Relaxed structures from a DFT study of interstitial N at the coincidence interface of tetragonal MoSi2(110) with N-terminated wurtzite AlN(000-1)

They can include metastable forms and reference structures, such as a clean host or a free molecule. Learned potentials proposed many of the starting structures, and made any amorphous part.

A slab (Al36Mo27N37Si54, net moment 6.1 μB), relaxed in r2SCAN with the first 30 atoms held:
154
Lattice="9.0347 0 0 4.4959 7.8367 0 0 0 37.78" pbc="T T F"
N 1.298 1.207 13.974
N 8.833 3.816 14.021
N 7.306 6.453 14.024
N 4.281 1.218 14.091
N 7.326 1.229 14.098
N 2.79 3.796 14.084
N 5.795 3.817 14.109
N 4.314 6.432 14.093
N 10.301 6.428 14.138
Al 2.757 0.34 14.695
Al 8.858 0.356 14.735
Al 10.304 2.911 14.682
Al 5.811 0.359 14.801
Al 4.296 2.95 14.805
Al 7.338 2.995 14.759
Al 8.756 5.531 14.757
Al 5.85 5.563 14.759
Al 11.84 5.551 14.793
Si 12.154 7.495 17.202
Mo 0.936 0.997 17.265
Si 7.702 2.291 17.278
Si 9.954 3.616 17.256
Mo 7.682 4.904 17.3
Si 5.426 6.222 17.276
Si 9.951 6.218 17.268
Si 7.698 7.517 17.259
Mo 5.437 1.001 17.413
Si 3.211 2.314 17.371
Si 5.39 3.575 17.36
Mo 3.178 4.898 17.41
N 5.815 0.337 6.499
N 10.325 2.952 6.505
N 5.798 5.564 6.502
N 4.301 2.95 6.748
N 7.311 2.95 6.75
N 11.822 5.565 6.749
N 2.804 0.339 6.754
N 8.824 0.337 6.755
N 8.813 5.565 6.752
Al 4.383 1.169 7.102
Al 7.246 1.169 7.107
Al 1.295 1.293 7.095
Al 2.726 3.784 7.1
Al 8.888 3.782 7.097
Al 5.806 3.906 7.101
Al 4.364 6.392 7.105
Al 7.233 6.392 7.099
Al 10.318 6.52 7.108
N 1.294 1.206 9.038
N 4.314 1.214 9.042
N 7.317 1.212 9.046
N 2.803 3.83 9.041
N 5.807 3.821 9.04
N 8.812 3.826 9.039
N 4.29 6.432 9.046
N 7.308 6.433 9.039
N 10.322 6.437 9.047
Al 2.809 0.339 9.621
Al 8.819 0.335 9.634
Al 4.304 2.952 9.643
Al 7.31 2.951 9.641
Al 10.327 2.956 9.615
Al 5.799 5.561 9.637
Al 8.817 5.567 9.637
Al 5.815 0.338 9.658
Al 11.822 5.565 9.658
N 2.812 0.34 11.526
N 8.813 0.332 11.546
N 10.33 2.957 11.522
N 8.819 5.568 11.546
N 5.814 0.336 11.581
N 4.303 2.951 11.559
N 7.306 2.951 11.557
N 5.797 5.557 11.554
N 11.819 5.565 11.581
Al 1.296 1.209 12.087
Al 8.822 3.825 12.129
Al 7.309 6.438 12.132
Al 4.303 1.213 12.171
Al 7.32 1.215 12.183
Al 2.796 3.818 12.166
Al 5.803 3.821 12.177
Al 4.298 6.434 12.18
Al 10.311 6.432 12.21
Si 4.323 0.34 19.538
Si 8.851 0.348 19.479
Si 2.035 1.633 19.532
Si 6.562 1.638 19.537
Mo 8.826 2.95 19.543
Si 6.575 4.263 19.536
Si 11.088 4.262 19.537
Si 4.292 5.558 19.536
Si 8.803 5.553 19.501
Mo 6.556 6.869 19.544
Mo 4.305 2.948 19.614
Mo 11.078 6.871 19.568
Mo 0.922 0.99 21.809
Mo 5.441 0.99 21.828
Si 3.187 2.3 21.812
Si 7.711 2.303 21.795
Si 5.43 3.601 21.817
Si 9.94 3.599 21.798
Mo 3.175 4.91 21.829
Mo 7.694 4.911 21.817
Si 5.441 6.224 21.802
Si 9.957 6.221 21.796
Si 7.67 7.511 21.803
Si 12.19 7.514 21.79
Si 4.323 0.34 24.064
Si 8.842 0.34 24.056
Si 2.04 1.636 24.06
Si 6.56 1.635 24.058
Mo 8.832 2.941 24.073
Mo 4.309 2.957 24.083
Si 6.58 4.27 24.068
Si 11.09 4.263 24.06
Si 4.292 5.559 24.081
Si 8.803 5.555 24.087
Mo 6.548 6.878 24.081
Mo 11.074 6.862 24.076
Mo 0.924 0.981 26.346
Mo 5.438 0.989 26.314
Si 3.193 2.302 26.305
Si 7.699 2.32 26.306
Si 5.459 3.605 26.332
Si 9.933 3.6 26.338
Mo 7.702 4.925 26.314
Si 9.947 6.215 26.341
Si 12.192 7.516 26.314
Mo 3.185 4.904 26.365
Si 5.469 6.217 26.374
Si 7.673 7.51 26.369
Si 2.015 1.727 28.535
Si 6.54 1.718 28.493
Mo 8.801 2.974 28.525
Si 4.39 5.461 28.532
Mo 11.088 6.896 28.544
Si 4.4 0.245 28.586
Si 8.848 0.397 28.575
Mo 4.315 2.932 28.584
Si 11.044 4.301 28.62
Si 8.782 5.532 28.659
Mo 6.591 6.851 28.683
Si 6.586 4.231 28.999
N 5.524 3.607 30.364
Si 3.343 1.023 30.553
Si 7.435 1.145 30.606
Mo 3.943 6.678 30.577
Mo 0.922 1.262 30.742
Mo 3.28 3.677 30.765
Si 10.741 5.741 30.811
Si 9.62 3.696 30.87
Si 6.417 6.809 31.233
Si 5.312 4.688 31.735

A slab (Al36Mo27N37Si54, net moment 6.1 μB), relaxed in r2SCAN with the first 30 atoms held:
154
Lattice="9.0347 0 0 4.4959 7.8367 0 0 0 37.78" pbc="T T F"
N 1.298 1.207 13.974
N 8.833 3.816 14.021
N 7.306 6.453 14.024
N 4.281 1.218 14.091
N 7.326 1.229 14.098
N 2.79 3.796 14.084
N 5.795 3.817 14.109
N 4.314 6.432 14.093
N 10.301 6.428 14.138
Al 2.757 0.34 14.695
Al 8.858 0.356 14.735
Al 10.304 2.911 14.682
Al 5.811 0.359 14.801
Al 4.296 2.95 14.805
Al 7.338 2.995 14.759
Al 8.756 5.531 14.757
Al 5.85 5.563 14.759
Al 11.84 5.551 14.793
Si 12.154 7.495 17.202
Mo 0.936 0.997 17.265
Si 7.702 2.291 17.278
Si 9.954 3.616 17.256
Mo 7.682 4.904 17.3
Si 5.426 6.222 17.276
Si 9.951 6.218 17.268
Si 7.698 7.517 17.259
Mo 5.437 1.001 17.413
Si 3.211 2.314 17.371
Si 5.39 3.575 17.36
Mo 3.178 4.898 17.41
N 5.815 0.337 6.5
N 10.325 2.952 6.505
N 5.798 5.564 6.503
N 4.301 2.95 6.748
N 11.822 5.565 6.749
N 2.804 0.339 6.754
N 8.824 0.337 6.755
N 7.311 2.95 6.75
N 8.813 5.565 6.752
Al 4.383 1.169 7.102
Al 7.246 1.169 7.107
Al 1.295 1.293 7.095
Al 2.726 3.784 7.099
Al 8.888 3.783 7.097
Al 5.806 3.906 7.101
Al 4.364 6.392 7.105
Al 7.234 6.392 7.099
Al 10.318 6.519 7.108
N 1.294 1.206 9.038
N 4.314 1.214 9.042
N 7.317 1.212 9.047
N 2.803 3.83 9.041
N 5.807 3.82 9.04
N 8.812 3.826 9.038
N 4.29 6.433 9.046
N 7.308 6.433 9.039
N 10.322 6.437 9.048
Al 2.809 0.339 9.621
Al 8.82 0.335 9.634
Al 4.303 2.952 9.643
Al 7.31 2.951 9.641
Al 10.327 2.956 9.615
Al 5.799 5.561 9.637
Al 8.817 5.567 9.637
Al 5.815 0.338 9.658
Al 11.822 5.565 9.658
N 2.812 0.34 11.526
N 8.813 0.332 11.546
N 10.33 2.957 11.522
N 8.819 5.568 11.546
N 5.814 0.336 11.581
N 4.303 2.951 11.559
N 7.306 2.951 11.557
N 5.797 5.557 11.553
N 11.819 5.565 11.582
Al 1.296 1.209 12.087
Al 8.822 3.825 12.13
Al 7.309 6.438 12.132
Al 4.303 1.213 12.171
Al 7.32 1.215 12.182
Al 2.796 3.818 12.166
Al 5.803 3.821 12.177
Al 4.298 6.434 12.18
Al 10.311 6.432 12.21
Si 4.322 0.34 19.538
Si 8.851 0.349 19.479
Si 2.035 1.634 19.533
Si 6.562 1.638 19.538
Mo 8.826 2.95 19.543
Si 6.574 4.263 19.535
Si 11.087 4.262 19.536
Si 4.292 5.558 19.537
Si 8.802 5.553 19.501
Mo 6.556 6.869 19.543
Mo 4.304 2.948 19.615
Mo 11.078 6.871 19.568
Mo 0.923 0.99 21.812
Mo 5.442 0.99 21.827
Si 3.187 2.301 21.815
Si 7.712 2.304 21.793
Si 5.43 3.601 21.819
Si 9.941 3.599 21.799
Mo 3.175 4.911 21.828
Mo 7.694 4.911 21.815
Si 5.441 6.225 21.8
Si 9.959 6.223 21.794
Si 7.67 7.511 21.802
Si 12.189 7.514 21.795
Si 4.324 0.339 24.066
Si 8.844 0.34 24.062
Si 2.041 1.635 24.063
Si 6.559 1.635 24.057
Mo 8.829 2.95 24.069
Mo 4.309 2.953 24.079
Si 6.578 4.268 24.077
Si 11.096 4.265 24.069
Si 4.293 5.558 24.073
Si 8.807 5.559 24.063
Mo 6.555 6.869 24.082
Mo 11.073 6.865 24.079
Mo 0.92 0.986 26.333
Mo 5.445 0.987 26.32
Si 3.204 2.292 26.328
Si 7.705 2.304 26.305
Si 5.433 3.596 26.341
Si 9.941 3.618 26.306
Mo 7.677 4.913 26.337
Si 12.195 7.5 26.334
Mo 3.179 4.911 26.353
Si 5.429 6.228 26.38
Si 9.949 6.206 26.368
Si 7.665 7.511 26.358
Si 6.595 1.493 28.504
Si 2.048 1.66 28.545
Mo 4.3 2.913 28.541
Mo 8.839 2.953 28.483
Si 4.336 0.323 28.6
Si 8.804 0.419 28.589
Si 11.085 4.177 28.551
Si 6.516 4.413 28.566
Mo 6.53 6.879 28.628
Mo 11.039 6.865 28.576
Si 4.28 5.477 28.734
Si 8.767 5.621 28.735
N 6.813 2.938 29.584
Mo 0.978 1.277 30.71
Si 3.275 2.119 30.685
Si 9.591 4.187 30.706
Mo 3.093 4.582 30.796
Mo 13.043 7.007 30.799
Si 10.406 6.493 31.027
Si 7.889 2.592 31.051
Si 6.599 6.91 31.179
Si 5.196 5.228 31.988
